Relaxed point defects in P4Pa3 (I-43d)

Each is one defect in a periodic cell, named by the atoms that it adds and removes. Nearby atoms may have rearranged, and its site needn't be the most stable one. Unless it was free, the lattice is the bulk crystal's, which may come from another functional.

One interstitial He atom (HeP32Pa24), relaxed in r2SCAN with the lattice free:
57
Lattice="-8.2926 0.0025 8.3052 8.3001 -8.2976 0.0051 16.587 16.5921 -16.6036" pbc="T T T"
P 19.32 10.992 -13.892
P 15.887 12.964 -13.235
P 20.093 7.605 -11.812
P 13.103 13.062 -11.817
P 15.178 9.689 -11.052
Pa 17.639 8.266 -10.403
P 18.007 5.527 -9.742
P 15.195 6.849 -9.748
Pa 12.486 6.2 -9.344
P 11.797 8.918 -8.973
P 13.106 11.758 -8.972
Pa 14.525 9.309 -8.321
Pa 10.372 11.367 -8.326
P 15.941 3.445 -7.692
P 8.954 8.91 -7.671
Pa 8.296 14.482 -7.291
P 11.036 5.531 -6.873
P 13.872 6.843 -6.893
Pa 13.466 4.103 -6.261
Pa 11.417 8.262 -6.24
P 13.868 1.383 -5.585
P 11.023 2.686 -5.582
Pa 8.308 10.304 -5.224
P 7.638 4.779 -4.82
P 8.962 7.593 -4.817
Pa 10.379 5.144 -4.155
Pa 6.222 7.23 -4.161
P 11.79 -0.691 -3.506
P 4.792 4.773 -3.517
Pa 4.155 10.338 -3.131
P 6.88 1.378 -2.754
P 9.72 2.686 -2.746
Pa 9.354 -0.022 -2.072
Pa 7.258 4.11 -2.103
P 6.823 -1.43 -1.387
P 1.532 5.51 -1.328
P 3.499 0.614 -0.676
P 4.803 3.457 -0.681
Pa 6.225 1.007 -0.009
Pa 2.082 3.063 -0.006
P 7.646 -4.83 0.63
P 0.658 0.622 0.619
Pa 0.005 6.19 1.029
P 2.724 -2.768 1.412
P 5.569 -1.454 1.422
Pa 5.183 -4.18 2.066
Pa 3.12 -0.036 2.056
P 5.574 -6.91 2.711
Pa -0.006 2.063 3.086
P 0.673 -0.624 3.426
Pa 2.081 -3.153 4.133
Pa -2.09 -1.066 4.114
He 0.06 -2.258 5.173
Pa -4.145 2.041 5.17
P 1.428 -5.594 5.553
Pa -1.031 -4.19 6.212
Pa -4.161 -2.116 7.258
